Relaxed surfaces of Te4LaBi2I (R3m)

Miller indices refer to the conventional cell with roughly a = 4.4 Å, c = 52.5 Å. A slab's termination, or an adsorbate's site, needn't be the most stable one. Unless it was free, the lattice is the bulk crystal's, which may come from another functional.

A (11-20) slab (10 Bi, 5 I, 5 La and 20 Te atoms), relaxed in r2SCAN+rVV10:
40
Lattice="7.7237 0 0 2.5746 17.5676 0 0 0 24.5586" pbc="T T F"
Te 7.801 0.713 7.172
La 5.06 1.812 7.685
Te 2.693 3.921 7.841
Te 5.152 7.506 7.949
I 2.568 10.731 7.943
Te 7.751 14.34 7.875
Bi 7.468 5.88 8.147
Bi 5.362 12.801 8.12
La 1.278 1.735 9.821
Te 3.949 0.022 9.864
Te 6.378 3.767 9.989
Bi 3.779 5.815 9.974
I 6.325 10.776 10.031
Bi 9.085 12.756 9.983
Te 3.844 14.524 10.045
Te 1.262 7.552 10.079
Te 0.1 0.104 12.279
La 5.091 1.571 12.279
Te 2.6 3.675 12.279
Bi 7.635 6.004 12.279
Te 5.216 7.589 12.279
I 2.569 10.692 12.279
Bi 5.191 12.981 12.279
Te 7.741 14.464 12.279
Te 1.262 7.552 14.48
I 6.325 10.776 14.527
Te 3.844 14.524 14.513
Te 6.378 3.767 14.569
Bi 3.779 5.815 14.585
Bi 9.085 12.756 14.576
Te 3.949 0.022 14.695
La 1.278 1.735 14.738
Bi 7.468 5.88 16.412
Bi 5.362 12.801 16.439
Te 5.152 7.506 16.61
I 2.568 10.731 16.616
Te 2.693 3.921 16.718
Te 7.751 14.34 16.683
La 5.06 1.812 16.873
Te 7.801 0.713 17.387

A (0001) slab (2 Bi, 1 I, 1 La and 4 Te atoms), relaxed in r2SCAN+rVV10 with the first 2 atoms held:
8
Lattice="4.4593 0 0 -2.2296 3.8619 0 0 0 30.047" pbc="T T F"
Bi 0 0 13.744
Te 2.23 1.287 15.391
Te 0 0 7.86
La 2.23 1.287 9.551
Te 0 2.575 11.694
I 0 2.575 18.552
Bi 2.23 1.287 20.593
Te 0 0 22.241

A (0 1 -1 11) slab (16 Bi, 8 I, 8 La and 32 Te atoms), relaxed in r2SCAN+rVV10 with the first 22 atoms held:
64
Lattice="8.9186 0 0 2.2296 22.564 0 0 0 27.6669" pbc="T T F"
Te 2.23 3.212 12.844
Te 6.689 3.212 12.844
La 4.459 5.361 12.923
La 8.919 5.361 12.923
Te 4.459 21.699 12.865
Te 8.919 21.699 12.865
Te 2.23 7.809 13.242
Te 6.689 7.809 13.242
Bi 4.459 10.248 13.555
Bi 8.919 10.248 13.555
Te 2.23 12.337 13.586
Te 6.689 12.337 13.586
Bi 4.459 18.799 13.833
Bi 8.919 18.799 13.833
I 4.459 15.573 14.54
I 8.919 15.573 14.54
Te 4.459 0.788 15.85
Te 8.919 0.788 15.85
La 2.23 2.937 15.929
La 6.689 2.937 15.929
Te 2.23 19.276 15.871
Te 6.689 19.276 15.871
Bi 6.689 1.037 8.343
I 8.919 20.655 8.324
I 4.459 20.3 8.674
Te 4.462 5.87 9.821
Te 8.915 5.868 9.822
Te 4.407 1.462 10.001
Te 8.972 1.462 10
La 2.228 8.032 10.084
La 6.689 8.037 10.083
Te 4.457 10.29 10.387
Te 8.92 10.288 10.376
Bi 2.235 12.955 10.64
Bi 6.685 12.955 10.641
Te 4.46 14.844 10.585
Te 8.919 14.845 10.647
Bi 2.307 21.214 10.835
Bi 6.614 21.214 10.837
I 2.21 17.95 11.611
I 6.708 17.951 11.611
Te 4.451 5.477 16.238
Te 8.924 5.467 16.237
Bi 2.233 8.03 16.643
Bi 6.686 8.036 16.62
Te 4.462 10.027 16.738
Te 8.913 10.05 16.728
Bi 2.082 16.499 16.815
Bi 6.839 16.499 16.815
I 2.267 13.142 17.928
I 6.655 13.145 17.917
Te 4.46 17.003 18.796
Te 8.92 17.091 18.768
La 4.436 0.282 18.959
La 8.943 0.282 18.96
Bi 8.905 5.223 19.148
Te 6.687 2.927 19.239
Bi 4.478 5.217 19.15
Te 2.229 2.894 19.255
Te 4.458 20.8 19.276
Te 2.23 7.378 19.526
Te 6.688 7.37 19.52
Bi 4.464 14.2 19.454
Te 8.919 21.154 19.96

A (01-18) slab (16 Bi, 8 I, 8 La and 32 Te atoms), relaxed in r2SCAN+rVV10 with the first 24 atoms held:
64
Lattice="8.9186 0 0 0 20.3636 0 0 0 28.9665" pbc="T T F"
La 2.23 10.823 12.235
La 6.689 10.823 12.235
I 2.23 0.798 12.327
I 6.689 0.798 12.327
Te 0 8.685 12.474
Te 4.459 8.685 12.474
Te 0 4.657 13.097
Te 4.459 4.657 13.097
Bi 0 1.931 14.483
Bi 4.459 1.931 14.483
Te 2.23 15.868 15.192
Te 6.689 15.868 15.192
Te 2.23 11.338 15.521
Te 6.689 11.338 15.521
Bi 0 13.796 15.47
Bi 4.459 13.796 15.47
La 0 8.87 15.566
La 4.459 8.87 15.566
I 0 19.209 15.658
I 4.459 19.209 15.658
Te 2.23 6.732 15.806
Te 6.689 6.732 15.806
Te 2.23 2.704 16.428
Te 6.689 2.704 16.428
Bi 0 5.946 8.339
Te 2.205 19.941 8.578
Te 6.713 19.941 8.578
I 0 3.021 8.714
Te 2.243 15.378 8.861
Te 6.676 15.378 8.861
Bi 0 18.059 8.899
Bi 4.459 18.099 8.912
I 4.459 2.801 9.067
Te 2.22 10.911 9.086
Te 6.699 10.911 9.086
La 0 13.102 9.064
La 4.459 13.082 9.056
Te 2.279 6.595 9.931
Te 6.639 6.595 9.931
Bi 2.3 3.93 11.142
Bi 6.619 3.93 11.142
Te 0 17.875 11.927
Te 4.459 17.894 11.931
Bi 2.235 15.833 12
Bi 6.683 15.833 12
Te 0 13.263 12.228
Te 4.459 13.258 12.22
Bi 2.088 0.093 17.786
Bi 6.83 0.093 17.786
Bi 2.219 11.566 18.447
Bi 6.699 11.566 18.447
Te 0 13.738 18.464
Te 4.459 13.718 18.453
Te 0 9.288 18.849
La 2.251 6.655 18.949
La 6.668 6.655 18.949
Te 4.459 9.268 18.88
I 2.296 17.25 19.268
I 6.623 17.25 19.268
Te 4.459 4.647 19.503
Te 0 0.955 19.62
Te 4.459 0.863 19.66
Te 0 5.112 20.178
Bi 4.459 18.503 20.667
